Relaxed point defects in CdIn4As4S (R3m)

Each is one defect in a periodic cell, named by the atoms that it adds and removes. Nearby atoms may have rearranged, and its site needn't be the most stable one. Unless it was free, the lattice is the bulk crystal's, which may come from another functional.

Mo in place of one In atom (As28Cd7In27MoS7, charge -1), loosely relaxed in r2SCAN+rVV10:
70
Lattice="-8.5509 -7.4053 0 2.1377 -11.1079 0 0 -2.4684 17.4208" pbc="T T T"
Cd -4.244 -14.797 0.05
Cd -8.541 -7.431 0.049
Cd -0.017 -7.399 0.049
Cd -6.399 -11.122 0.053
Cd -2.122 -11.104 0.052
Cd -4.272 -7.408 0.059
Cd -2.116 -3.708 0.05
S 0.01 -12.356 0.93
S -4.256 -12.341 0.934
S -6.401 -8.655 0.934
S -2.136 -8.645 0.936
S -4.253 -4.937 0.929
S 0.014 -4.943 0.931
S -6.405 -16.044 0.975
Mo -6.415 -16.029 3.282
In -4.321 -12.389 3.469
In 0.042 -12.327 3.462
In -2.086 -8.72 3.475
In -6.411 -8.583 3.467
In 0.042 -4.999 3.471
In -4.292 -4.948 3.459
As -4.436 -17.168 4.166
As -6.404 -13.787 4.219
As 0.202 -9.818 4.19
As -2.111 -13.565 4.275
As -4.291 -9.893 4.274
As -2.149 -6.208 4.265
As 0.045 -2.506 4.279
In -4.294 -17.259 6.837
In -6.415 -13.585 6.881
In -2.141 -13.574 6.915
In -4.283 -9.866 6.913
In 0.018 -9.866 6.853
In -2.14 -6.17 6.901
In 0.004 -2.452 6.917
As -6.399 -18.506 7.802
As -4.269 -14.818 7.801
As -6.408 -11.125 7.791
As -2.119 -11.099 7.772
As -4.29 -7.397 7.774
As 0.001 -7.415 7.791
As -2.128 -3.708 7.797
In -6.407 -18.507 10.444
In -4.274 -14.806 10.443
In -6.41 -11.112 10.439
In -2.126 -11.098 10.422
In -4.281 -7.396 10.423
In 0.001 -7.405 10.433
In -2.134 -3.701 10.44
As -2.128 -16.05 11.332
As -6.405 -16.048 11.335
As -4.256 -12.343 11.323
As 0.01 -12.347 11.327
As -6.4 -8.648 11.326
As -2.134 -8.641 11.32
As 0.009 -4.945 11.33
In -6.409 -16.041 13.989
In -2.129 -16.047 13.984
In -4.263 -12.34 13.979
In 0.004 -12.345 13.978
In -6.4 -8.642 13.981
In -2.133 -8.639 13.976
In 0.007 -4.938 13.983
As -4.262 -17.289 14.864
As -6.395 -13.58 14.865
As -2.123 -13.588 14.864
As -4.258 -9.883 14.869
As 0.011 -9.885 14.863
As -2.121 -6.183 14.863
As 0.016 -2.475 14.862

Mo in place of one In atom (As28Cd7In27MoS7, charge -3), relaxed in r2SCAN+rVV10:
70
Lattice="-8.5509 -7.4053 0 2.1377 -11.1079 0 0 -2.4684 17.4208" pbc="T T T"
Cd -4.172 -14.747 0.142
Cd -6.41 -11.152 0.08
Cd -2.122 -11.057 0.08
Cd -4.311 -7.401 0.098
Cd -2.121 -3.706 0.064
Cd 0.01 -0.144 0.094
Cd -0.093 -7.365 0.16
S -6.394 -16.074 0.565
S -0.026 -12.368 0.954
S -4.241 -12.294 0.977
S -6.402 -8.699 0.977
S -2.194 -8.628 1.005
S -4.222 -4.932 0.973
S -0.012 -4.906 0.988
Mo -6.437 -15.994 2.86
In -4.393 -12.361 3.533
In 0.013 -12.266 3.506
In -6.448 -8.52 3.539
In -4.339 -4.938 3.535
In -2.055 -8.743 3.58
In 0.047 -5.006 3.562
As -4.581 -17.068 3.996
As -6.417 -13.913 4.103
As 0.345 -9.735 4.067
As -2.143 -13.522 4.305
As -4.324 -9.851 4.332
As -2.175 -6.2 4.317
As 0.008 -2.485 4.307
In -4.271 -17.269 6.687
In 0.007 -9.868 6.738
In -6.413 -13.57 6.759
In -2.182 -13.574 6.955
In -4.292 -9.854 6.98
In -2.113 -6.191 6.962
In -0.008 -2.414 6.955
As -6.396 -18.455 7.785
As -4.311 -14.842 7.782
As -6.43 -11.126 7.805
As -2.119 -11.096 7.799
As -4.294 -7.377 7.822
As 0.053 -7.433 7.786
As -2.14 -3.697 7.819
In -6.406 -18.511 10.419
In -4.286 -14.816 10.418
In -6.413 -11.107 10.444
In -2.135 -11.114 10.44
In 0.009 -7.426 10.422
In -4.274 -7.417 10.455
In -2.142 -3.7 10.457
As -2.139 -16.052 11.349
As 0.007 -4.959 11.331
As -6.401 -16.06 11.373
As -4.272 -12.356 11.351
As 0.013 -12.345 11.363
As -2.121 -8.659 11.356
As -6.41 -8.647 11.373
In -6.409 -16.064 14.031
In -2.131 -16.035 13.991
In -4.28 -12.339 14.001
In 0.012 -12.329 14.021
In -6.414 -8.627 14.026
In -2.131 -8.648 14.002
In 0.002 -4.946 13.971
As -4.238 -17.27 14.927
As -6.41 -13.59 14.891
As -2.127 -13.575 14.891
As -4.268 -9.881 14.908
As -0.006 -9.874 14.943
As -2.125 -6.18 14.876
As 0.012 -2.504 14.892

Mo in place of one In atom (As28Cd7In27MoS7, charge -2, atomic moments summing to 0.7 μB), relaxed in r2SCAN+rVV10:
70
Lattice="-8.5509 -7.4053 0 2.1377 -11.1079 0 0 -2.4684 17.4208" pbc="T T T"
Cd -4.211 -14.768 0.073
Cd -6.411 -11.131 0.075
Cd -2.131 -11.08 0.075
Cd -4.294 -7.4 0.086
Cd -0.067 -7.379 0.082
Cd -2.124 -3.704 0.07
Cd 0.005 -0.085 0.054
S -6.407 -16.058 0.781
S -0.009 -12.353 0.947
S -4.26 -12.323 0.962
S -6.41 -8.666 0.961
S -2.163 -8.634 0.975
S -4.251 -4.929 0.957
S -0.002 -4.933 0.965
Mo -6.434 -16.006 3.095
In -4.372 -12.379 3.512
In 0.019 -12.284 3.493
In -2.078 -8.73 3.536
In -6.438 -8.544 3.512
In 0.037 -5 3.525
In -4.323 -4.937 3.506
As -4.513 -17.111 4.111
As -6.427 -13.848 4.196
As 0.264 -9.767 4.157
As -2.133 -13.537 4.29
As -4.318 -9.87 4.302
As -2.171 -6.199 4.291
As 0.017 -2.491 4.292
In -4.28 -17.27 6.78
In -6.411 -13.568 6.844
In 0.005 -9.873 6.814
In -2.164 -13.572 6.932
In -4.292 -9.857 6.944
In -2.122 -6.177 6.929
In -0.008 -2.432 6.933
As -6.401 -18.482 7.8
As -4.288 -14.831 7.795
As -6.423 -11.114 7.806
As -2.131 -11.1 7.793
As -4.283 -7.387 7.801
As 0.027 -7.423 7.791
As -2.137 -3.701 7.808
In -6.407 -18.506 10.437
In -4.279 -14.81 10.434
In -6.412 -11.106 10.446
In -2.138 -11.105 10.435
In -4.277 -7.403 10.44
In 0.002 -7.414 10.428
In -2.138 -3.698 10.446
As -2.131 -16.048 11.342
As -4.268 -12.35 11.343
As 0.008 -12.343 11.342
As -6.404 -8.645 11.35
As -2.13 -8.648 11.34
As 0.007 -4.951 11.331
As -6.405 -16.05 11.353
In -6.41 -16.046 14.009
In -2.129 -16.039 13.989
In -4.274 -12.339 13.995
In 0.002 -12.339 13.997
In -6.407 -8.638 14.001
In -2.136 -8.641 13.989
In 0 -4.946 13.978
As -4.253 -17.281 14.882
As -6.405 -13.583 14.885
As -2.128 -13.581 14.885
As -4.264 -9.882 14.894
As 0.002 -9.879 14.89
As -2.127 -6.182 14.88
As 0.01 -2.489 14.865

Mo in place of one In atom (As28Cd7In27MoS7, atomic moments summing to 2.4 μB), relaxed in r2SCAN+rVV10:
70
Lattice="-8.5509 -7.4053 0 2.1377 -11.1079 0 0 -2.4684 17.4208" pbc="T T T"
Cd -6.406 -11.116 0.032
Cd -2.128 -11.107 0.032
Cd -4.278 -7.408 0.037
Cd -0.082 -7.366 0.001
Cd -2.132 -3.707 0.042
S -6.412 -16.054 0.766
S -4.27 -12.341 0.931
S 0.006 -12.349 0.931
S -2.144 -8.653 0.938
S -6.407 -8.645 0.933
S -4.268 -4.942 0.932
S 0.007 -4.936 0.934
Mo -6.423 -16.023 3.108
In -4.341 -12.386 3.444
In 0.059 -12.303 3.444
In -6.426 -8.562 3.447
In -4.32 -4.911 3.447
In -2.091 -8.702 3.457
In 0.009 -4.993 3.452
As -4.465 -17.139 4.248
As -6.427 -13.785 4.262
As -2.114 -13.526 4.279
As -4.301 -9.89 4.282
As 0.209 -9.782 4.255
As -2.179 -6.202 4.278
As 0.039 -2.504 4.299
In -4.305 -17.252 6.911
In -6.42 -13.584 6.924
In -2.144 -13.561 6.928
In -4.289 -9.866 6.932
In 0.016 -9.855 6.919
In -2.144 -6.168 6.925
In -0.004 -2.46 6.947
As -6.41 -18.515 7.821
As -4.269 -14.803 7.815
As -6.412 -11.12 7.802
As -2.128 -11.095 7.785
As -4.292 -7.398 7.78
As -0.002 -7.403 7.814
As -2.141 -3.705 7.802
In -2.136 -11.096 10.438
In -4.287 -7.396 10.432
In -2.142 -3.696 10.448
In -6.415 -18.509 10.466
In -4.275 -14.802 10.46
In -6.413 -11.11 10.452
In -0.006 -7.403 10.459
As -2.13 -16.05 11.325
As -6.408 -16.045 11.334
As -4.264 -12.34 11.328
As 0 -12.345 11.326
As -6.404 -8.647 11.325
As -2.144 -8.64 11.318
As 0.002 -4.941 11.323
In -6.412 -16.034 13.983
In -2.127 -16.043 13.971
In -4.271 -12.338 13.976
In -0.009 -12.343 13.974
In -6.401 -8.644 13.973
In -2.146 -8.632 13.969
In -0.004 -4.944 13.969
As -4.262 -17.286 14.829
As 0.001 -9.878 14.832
As 0.008 -2.48 14.819
As -6.405 -13.576 14.855
As -2.132 -13.588 14.856
As -4.262 -9.882 14.861
As -2.128 -6.18 14.862
Cd -4.197 -17.237 17.416
Cd 0.005 -2.565 17.404

Mo in place of one In atom (As28Cd7In27MoS7, charge +2, atomic moments summing to 0.9 μB), relaxed in r2SCAN+rVV10:
70
Lattice="-8.5509 -7.4053 0 2.1377 -11.1079 0 0 -2.4684 17.4208" pbc="T T T"
Cd -6.41 -11.147 0.032
Cd 0.038 -7.386 0.042
Cd -2.156 -3.688 0.045
Cd -4.304 -14.793 0.054
Cd -2.113 -11.085 0.063
Cd -4.285 -7.405 0.059
Cd -0.002 -0.031 0.09
S -6.41 -16.06 0.9
S -4.257 -12.338 0.893
S -0.007 -12.347 0.934
S -6.405 -8.685 0.894
S -2.106 -8.604 0.879
S -4.309 -4.926 0.882
S -0.01 -4.933 0.892
In -6.421 -16.04 3.426
In -4.286 -12.339 3.419
In -6.42 -8.654 3.412
In -2.129 -8.619 3.405
In -4.293 -4.93 3.412
In -0.007 -4.928 3.419
In -0.016 -12.343 3.451
As -4.26 -9.874 4.245
As -6.416 -13.58 4.271
As -2.152 -13.59 4.283
As -0.001 -9.875 4.274
As -6.415 -6.188 4.253
As -2.138 -6.166 4.268
As -0.001 -2.472 4.279
In -4.274 -17.284 6.901
In -6.422 -13.567 6.922
In -2.159 -13.591 6.933
In -4.273 -9.867 6.897
In -0.005 -9.873 6.919
In -2.125 -6.172 6.925
In -0.006 -2.451 6.929
As -6.407 -18.499 7.812
As -4.299 -14.836 7.815
As -6.408 -11.1 7.78
As -2.139 -11.122 7.779
As -4.264 -7.41 7.78
As 0.021 -7.424 7.828
As -2.135 -3.707 7.788
In -6.415 -18.525 10.448
In -6.422 -11.086 10.413
In -2.14 -11.12 10.41
In -4.263 -7.39 10.414
In -2.141 -3.693 10.417
In -4.271 -14.797 10.451
In -0.022 -7.388 10.472
As -2.134 -16.041 11.313
As -4.286 -12.334 11.294
As 0 -12.342 11.32
As -2.139 -8.667 11.307
As -6.393 -8.623 11.309
As 0.006 -4.919 11.312
As -6.411 -16.069 11.511
In -2.112 -15.971 13.934
In 0.066 -12.4 13.944
In -4.261 -12.341 13.912
In -6.428 -8.65 13.931
In -2.164 -8.649 13.933
In -0.046 -4.946 13.935
Mo -6.42 -16.028 13.976
As -4.411 -17.141 14.785
As -6.415 -13.72 14.794
As 0.149 -9.795 14.77
As -2.118 -13.516 14.875
As -4.304 -9.887 14.873
As -2.164 -6.193 14.86
As 0.045 -2.5 14.904

Mo in place of one In atom (As28Cd7In27MoS7, charge +2, atomic moments summing to 0.9 μB), relaxed in HSE06:
70
Lattice="-8.5509 -7.4053 0 2.1377 -11.1079 0 0 -2.4684 17.4208" pbc="T T T"
Cd -4.307 -14.79 0.05
Cd -6.409 -11.15 0.028
Cd 0.043 -7.385 0.041
Cd -2.156 -3.691 0.043
Cd -2.115 -11.087 0.063
Cd -4.284 -7.406 0.052
Cd 0.001 -0.031 0.086
S -6.407 -16.059 0.906
S -4.26 -12.339 0.905
S -0.005 -12.349 0.937
S -6.403 -8.688 0.9
S -2.103 -8.604 0.886
S -4.312 -4.928 0.888
S -0.006 -4.934 0.904
In -6.42 -16.039 3.431
In -4.283 -12.338 3.427
In -6.421 -8.65 3.419
In -2.131 -8.619 3.409
In -4.294 -4.929 3.415
In -0.009 -4.929 3.428
In -0.015 -12.341 3.451
As -6.416 -13.579 4.273
As -2.148 -13.588 4.286
As -4.263 -9.872 4.252
As -0.002 -9.873 4.278
As -6.415 -6.186 4.263
As -2.143 -6.168 4.272
As -0.002 -2.47 4.282
In -4.276 -17.281 6.91
In -6.422 -13.567 6.924
In -2.16 -13.59 6.936
In -4.273 -9.868 6.901
In -0.006 -9.871 6.925
In -2.127 -6.172 6.926
In -0.007 -2.452 6.931
As -6.409 -18.501 7.818
As -4.299 -14.832 7.821
As -6.408 -11.101 7.778
As -2.138 -11.122 7.781
As -4.266 -7.41 7.779
As 0.019 -7.42 7.829
As -2.136 -3.708 7.786
In -6.419 -11.087 10.407
In -2.143 -11.117 10.41
In -4.266 -7.393 10.411
In -2.136 -3.697 10.414
In -6.416 -18.52 10.454
In -4.269 -14.799 10.456
In -0.023 -7.39 10.471
As -2.131 -16.045 11.309
As -4.289 -12.337 11.295
As 0.001 -12.345 11.31
As -2.142 -8.664 11.305
As -6.396 -8.625 11.305
As 0.014 -4.925 11.311
As -6.41 -16.058 11.52
In -2.12 -15.968 13.928
In 0.067 -12.4 13.93
In -4.251 -12.346 13.909
In -6.433 -8.65 13.924
In -2.16 -8.641 13.926
In -0.043 -4.957 13.931
Mo -6.426 -16.028 13.973
As -4.433 -17.135 14.772
As -6.406 -13.731 14.776
As 0.161 -9.79 14.761
As -2.111 -13.519 14.873
As -4.299 -9.886 14.859
As -2.17 -6.188 14.853
As 0.04 -2.503 14.894

Mo in place of one In atom (As28Cd7In27MoS7, charge +1, atomic moments summing to 1.8 μB), relaxed in HSE06:
70
Lattice="-8.5509 -7.4053 0 2.1377 -11.1079 0 0 -2.4684 17.4208" pbc="T T T"
Cd -4.305 -14.788 0.006
Cd -6.409 -11.135 0.011
Cd -2.124 -11.09 0.034
Cd -4.283 -7.404 0.028
Cd 0.031 -7.386 0.014
Cd -2.151 -3.697 0.025
Cd -0.001 -0.016 0.049
S -6.409 -16.055 0.913
S -4.264 -12.334 0.909
S -0.004 -12.346 0.928
S -6.407 -8.674 0.903
S -2.112 -8.611 0.894
S -4.308 -4.928 0.892
S -0.004 -4.929 0.91
In -6.421 -16.036 3.423
In -4.286 -12.333 3.42
In -0.014 -12.337 3.436
In -6.422 -8.643 3.415
In -2.137 -8.62 3.406
In -4.294 -4.926 3.408
In -0.009 -4.924 3.423
As -6.417 -13.576 4.276
As -2.148 -13.582 4.282
As -4.267 -9.869 4.26
As -0.003 -9.871 4.276
As -6.415 -6.179 4.267
As -2.143 -6.165 4.27
As -0.002 -2.466 4.284
In -4.277 -17.277 6.916
In -6.42 -13.571 6.927
In -2.156 -13.583 6.933
In -4.275 -9.866 6.911
In -0.005 -9.87 6.924
In -2.132 -6.171 6.925
In -0.005 -2.451 6.936
As -6.408 -18.5 7.821
As -4.289 -14.826 7.823
As -6.409 -11.106 7.787
As -2.137 -11.117 7.788
As -4.268 -7.407 7.79
As 0.012 -7.416 7.823
As -2.136 -3.707 7.789
In -6.417 -11.099 10.426
In -2.138 -11.108 10.427
In -4.271 -7.397 10.431
In -2.138 -3.696 10.426
In -6.415 -18.503 10.467
In -4.28 -14.809 10.469
In -0.003 -7.404 10.473
As -2.129 -16.046 11.313
As -4.276 -12.34 11.304
As 0.006 -12.346 11.312
As -2.137 -8.654 11.314
As -6.402 -8.637 11.309
As 0.006 -4.934 11.311
As -6.411 -16.047 11.483
In -2.137 -16.004 13.946
In -4.262 -12.362 13.932
In 0.062 -12.366 13.944
In -2.137 -8.66 13.947
In -6.424 -8.631 13.939
In -0.023 -4.967 13.944
Mo -6.432 -16.023 13.98
As -4.405 -17.184 14.781
As -6.405 -13.688 14.785
As -2.104 -13.544 14.848
As -4.295 -9.894 14.841
As 0.128 -9.832 14.791
As -2.165 -6.193 14.841
As 0.041 -2.504 14.863

Mo in place of one In atom (As28Cd7In27MoS7, atomic moments summing to 2.5 μB), relaxed in HSE06:
70
Lattice="-8.5509 -7.4053 0 2.1377 -11.1079 0 0 -2.4684 17.4208" pbc="T T T"
Cd -2.123 -11.097 0.013
Cd -8.549 -7.406 0.012
Cd -4.286 -7.41 0.012
Cd -2.137 -3.699 0.013
S -6.406 -16.038 0.9
S -4.262 -12.337 0.908
S 0.003 -12.343 0.925
S -6.418 -8.677 0.901
S -2.116 -8.617 0.895
S -4.285 -4.94 0.907
S 0.004 -4.934 0.918
In -6.422 -16.03 3.403
In -4.285 -12.328 3.411
In -0.013 -12.335 3.428
In -6.427 -8.641 3.405
In -2.14 -8.618 3.399
In -4.29 -4.927 3.411
In -0.008 -4.923 3.419
As -6.414 -13.573 4.278
As -2.148 -13.578 4.282
As -4.271 -9.865 4.261
As -0.002 -9.867 4.271
As -6.42 -6.176 4.263
As -2.141 -6.165 4.275
As -0.004 -2.464 4.288
In -4.284 -17.27 6.914
In -6.423 -13.572 6.931
In -2.159 -13.576 6.935
In -4.28 -9.862 6.915
In -0.008 -9.859 6.922
In -2.133 -6.168 6.927
In -0.006 -2.447 6.942
As -6.414 -18.495 7.82
As -4.288 -14.821 7.827
As -6.411 -11.105 7.794
As -2.139 -11.109 7.792
As -4.274 -7.401 7.791
As 0.005 -7.41 7.833
As -2.14 -3.703 7.791
In -6.42 -11.103 10.445
In -2.146 -11.105 10.443
In -4.277 -7.394 10.442
In -2.138 -3.691 10.436
In -6.418 -18.473 10.477
In -4.303 -14.829 10.488
In 0.006 -7.418 10.499
As -2.125 -16.042 11.316
As -4.278 -12.352 11.312
As 0.005 -12.339 11.313
As -2.15 -8.651 11.326
As -6.412 -8.635 11.308
As 0.001 -4.938 11.32
As -6.42 -16.043 11.503
In -6.431 -8.604 13.95
Mo -6.362 -16.128 14.026
In -2.052 -16.005 13.96
In -4.306 -12.409 13.957
In 0.032 -12.295 13.96
In -2.217 -8.676 13.974
In 0.018 -4.959 13.97
As -4.231 -17.205 14.784
As -6.43 -13.747 14.76
As -2.103 -13.541 14.833
As -4.355 -9.931 14.834
As 0.035 -9.77 14.755
As -2.11 -6.205 14.839
As 0.013 -2.473 14.832
Cd -4.269 -17.267 17.404
Cd -6.411 -13.605 17.386
Cd 0.017 -9.851 17.38

Mo in place of one In atom (As28Cd7In27MoS7, charge +3), loosely relaxed in HSE06:
70
Lattice="-8.5509 -7.4053 0 2.1377 -11.1079 0 0 -2.4684 17.4208" pbc="T T T"
Cd -6.406 -11.161 0.023
Cd -4.303 -14.79 0.105
Cd -2.104 -11.082 0.079
Cd -4.282 -7.409 0.079
Cd 0.046 -7.378 0.073
Cd -2.165 -3.686 0.071
Cd -0.001 -0.039 0.115
S -6.411 -16.061 0.905
S -4.258 -12.332 0.891
S -0.006 -12.348 0.946
S -6.403 -8.703 0.885
S -2.095 -8.599 0.885
S -4.313 -4.932 0.895
S -0.004 -4.926 0.889
In -6.42 -16.04 3.441
In -4.284 -12.334 3.427
In -6.42 -8.659 3.414
In -2.127 -8.618 3.415
In -4.291 -4.931 3.428
In -0.005 -4.923 3.427
In -0.017 -12.34 3.464
As -4.26 -9.87 4.247
As -6.415 -13.577 4.267
As -2.153 -13.588 4.285
As -0.002 -9.873 4.281
As -6.414 -6.193 4.251
As -2.135 -6.166 4.27
As -0.002 -2.468 4.283
In -4.271 -17.286 6.896
In -6.423 -13.566 6.916
In -2.163 -13.592 6.932
In -4.272 -9.868 6.894
In -0.01 -9.871 6.925
In -2.12 -6.172 6.923
In -0.007 -2.452 6.93
As -6.407 -18.493 7.811
As -4.305 -14.839 7.812
As -6.409 -11.1 7.769
As -2.142 -11.125 7.776
As -4.26 -7.409 7.769
As 0.025 -7.422 7.83
As -2.137 -3.707 7.782
In -6.402 -18.543 10.433
In -4.254 -14.797 10.436
In -6.424 -11.082 10.388
In -2.143 -11.134 10.396
In -4.251 -7.393 10.392
In -2.141 -3.697 10.403
In -0.039 -7.387 10.464
As -2.133 -16.048 11.307
As -4.304 -12.339 11.292
As 0.007 -12.334 11.308
As -2.141 -8.683 11.306
As -6.382 -8.617 11.302
As 0.016 -4.92 11.311
As -6.414 -16.048 11.588
In -2.119 -15.945 13.918
In 0.077 -12.417 13.918
In -4.222 -12.329 13.897
In -6.426 -8.685 13.91
In -2.188 -8.618 13.916
In -0.098 -4.928 13.924
Mo -6.412 -16.034 13.993
As -6.426 -13.751 14.692
As 0.196 -9.775 14.745
As -4.473 -17.149 14.792
As -2.106 -13.511 14.885
As -4.297 -9.893 14.882
As -2.196 -6.184 14.878
As 0.043 -2.495 14.919

Mo in place of one In atom (As28Cd7In27MoS7, charge -1), relaxed in HSE06:
70
Lattice="-8.5509 -7.4053 0 2.1377 -11.1079 0 0 -2.4684 17.4208" pbc="T T T"
Cd -2.137 -11.109 0.001
Cd -4.275 -7.406 0.003
Cd 0.001 0.001 0.007
S -6.405 -16.055 0.933
S 0.003 -12.354 0.926
S -4.268 -12.337 0.932
S -6.409 -8.642 0.938
S -2.13 -8.636 0.921
S -4.286 -4.935 0.913
S 0.002 -4.936 0.934
In -6.424 -16.033 3.421
In -4.286 -12.327 3.421
In -0.009 -12.336 3.422
In -6.424 -8.625 3.434
In -2.149 -8.624 3.416
In -4.29 -4.924 3.41
In -0.012 -4.921 3.424
As -6.417 -13.571 4.288
As -2.144 -13.575 4.289
As -4.277 -9.868 4.292
As -0.005 -9.872 4.282
As -6.416 -6.164 4.293
As -2.145 -6.165 4.284
As -0.002 -2.462 4.301
In -4.281 -17.268 6.942
In -6.42 -13.571 6.94
In -2.153 -13.573 6.943
In -4.278 -9.863 6.945
In -0.001 -9.87 6.932
In -2.137 -6.167 6.94
In -0.004 -2.449 6.956
As -6.41 -18.502 7.837
As -4.281 -14.813 7.832
As -6.409 -11.108 7.817
As -2.133 -11.111 7.812
As -4.272 -7.402 7.819
As 0.004 -7.412 7.819
As -2.138 -3.703 7.812
In -6.417 -18.452 10.507
In -4.326 -14.838 10.498
In -6.417 -11.105 10.479
In -2.138 -11.099 10.472
In -4.28 -7.394 10.48
In 0.052 -7.439 10.483
In -2.138 -3.693 10.468
As -2.133 -16.039 11.334
As -4.268 -12.354 11.322
As 0.009 -12.343 11.334
As -6.413 -8.641 11.335
As -2.128 -8.637 11.326
As 0.001 -4.955 11.316
As -6.408 -16.046 11.549
In -2.15 -16.074 13.991
Mo -6.435 -16.01 13.997
In -4.301 -12.393 13.976
In 0.032 -12.32 13.993
In -2.11 -8.708 13.983
In -6.412 -8.592 13.994
In 0.029 -4.981 13.973
As -4.419 -17.181 14.766
As -6.408 -13.701 14.824
As -2.108 -13.582 14.827
As -4.293 -9.906 14.829
As 0.138 -9.822 14.795
As -2.135 -6.212 14.824
As 0.031 -2.499 14.834
Cd -4.281 -17.274 17.368
Cd -6.408 -13.562 17.419
Cd 0.01 -9.879 17.391
Cd -2.129 -6.184 17.417

Ru in place of one In atom (As28Cd7In27RuS7, charge -1, atomic moments summing to 1.5 μB), loosely relaxed in r2SCAN+rVV10:
70
Lattice="-8.5509 -7.4053 0 2.1377 -11.1079 0 0 -2.4684 17.4208" pbc="T T T"
Cd -4.278 -14.837 0.044
Cd -8.536 -7.408 0.027
Cd -6.412 -11.122 0.056
Cd -2.137 -11.113 0.054
Cd -4.273 -7.403 0.057
Cd -0.002 -7.437 0.052
Cd -2.123 -3.711 0.058
S -6.417 -16.061 0.949
S -4.278 -12.369 0.931
S 0.018 -12.341 0.922
S -2.145 -8.656 0.942
S -6.41 -8.642 0.928
S 0.007 -4.963 0.933
S -4.266 -4.934 0.933
Ru -6.421 -16.009 3.258
In 0.071 -12.249 3.444
In -4.354 -12.435 3.456
In -2.12 -8.727 3.48
In -6.418 -8.519 3.454
In 0.021 -5.013 3.464
In -4.304 -4.92 3.464
As -4.468 -17.092 4.172
As -6.447 -13.849 4.245
As 0.219 -9.71 4.191
As -2.093 -13.516 4.26
As -4.339 -9.918 4.263
As -2.17 -6.213 4.266
As 0.044 -2.494 4.262
In -4.291 -17.246 6.827
In 0.014 -9.843 6.846
In -6.425 -13.592 6.897
In -2.144 -13.557 6.905
In -4.289 -9.869 6.908
In -2.142 -6.168 6.905
In -0.003 -2.445 6.907
As -6.404 -18.495 7.785
As -4.267 -14.809 7.8
As -6.418 -11.123 7.786
As -2.119 -11.088 7.77
As -4.295 -7.396 7.768
As -0.006 -7.409 7.812
As -2.135 -3.7 7.789
In -6.416 -18.505 10.43
In -4.275 -14.804 10.443
In -6.416 -11.114 10.436
In -2.135 -11.095 10.422
In -4.289 -7.395 10.417
In -2.139 -3.697 10.434
In -0.008 -7.405 10.451
As -6.407 -16.048 11.332
As -2.13 -16.05 11.327
As -4.264 -12.342 11.326
As 0.003 -12.343 11.32
As -6.41 -8.648 11.315
As -2.146 -8.64 11.323
As 0.002 -4.942 11.331
In -6.414 -16.043 13.985
In -2.132 -16.044 13.981
In -4.272 -12.337 13.983
In -0.004 -12.337 13.974
In -6.408 -8.636 13.968
In -2.143 -8.636 13.977
In 0 -4.936 13.983
As 0.009 -2.471 14.844
As -4.265 -17.287 14.857
As -6.404 -13.581 14.867
As -2.13 -13.585 14.865
As -4.269 -9.879 14.868
As 0.001 -9.879 14.86
As -2.127 -6.179 14.87

Ru in place of one In atom (As28Cd7In27RuS7, charge +1), relaxed in r2SCAN+rVV10:
70
Lattice="-8.5509 -7.4053 0 2.1377 -11.1079 0 0 -2.4684 17.4208" pbc="T T T"
Cd -6.403 -11.152 0.005
Cd -2.113 -11.088 0.036
Cd -4.276 -7.402 0.036
Cd 0.06 -7.38 0.001
Cd -2.15 -3.7 0.02
Cd -8.544 -7.428 0.052
S -6.399 -16.064 0.91
S 0.001 -12.35 0.922
S -4.252 -12.332 0.902
S -6.4 -8.689 0.888
S -2.093 -8.601 0.871
S -4.323 -4.92 0.868
S -0.005 -4.927 0.901
In -6.408 -16.041 3.422
In -4.274 -12.337 3.418
In -0.002 -12.342 3.435
In -6.41 -8.651 3.405
In -2.118 -8.62 3.389
In -4.285 -4.927 3.391
In 0.002 -4.924 3.42
As -4.25 -9.87 4.249
As -6.406 -13.58 4.274
As -2.139 -13.59 4.285
As 0.009 -9.875 4.271
As -6.4 -6.186 4.26
As -2.132 -6.168 4.265
As 0.01 -2.466 4.29
In -4.266 -17.281 6.91
In -6.414 -13.575 6.924
In -2.156 -13.593 6.94
In -4.265 -9.868 6.902
In 0.007 -9.875 6.918
In -2.114 -6.18 6.925
In 0.004 -2.441 6.945
As -6.397 -18.49 7.84
As -4.292 -14.836 7.838
As -6.4 -11.106 7.783
As -2.128 -11.122 7.782
As -4.255 -7.412 7.787
As 0.028 -7.428 7.838
As -2.127 -3.714 7.781
In -6.418 -11.104 10.424
In -2.135 -11.111 10.422
In -4.267 -7.393 10.43
In -2.134 -3.696 10.416
In -6.406 -18.49 10.497
In -4.291 -14.816 10.493
In 0.007 -7.415 10.498
As -2.125 -16.042 11.306
As 0.01 -12.35 11.305
As -4.276 -12.338 11.299
As -2.138 -8.661 11.312
As -6.393 -8.641 11.302
As 0.002 -4.935 11.303
As -6.411 -16.045 11.591
In -2.159 -15.989 13.935
In -4.29 -12.376 13.927
In 0.086 -12.37 13.932
In -2.107 -8.685 13.948
In -6.42 -8.616 13.93
In -0.021 -5.004 13.935
Ru -6.447 -16.016 13.973
As -4.493 -17.134 14.737
As -6.411 -13.768 14.776
As 0.208 -9.82 14.774
As -2.192 -6.202 14.839
As -2.105 -13.517 14.85
As -4.293 -9.896 14.851
As 0.064 -2.522 14.867
Cd -4.325 -17.243 17.394
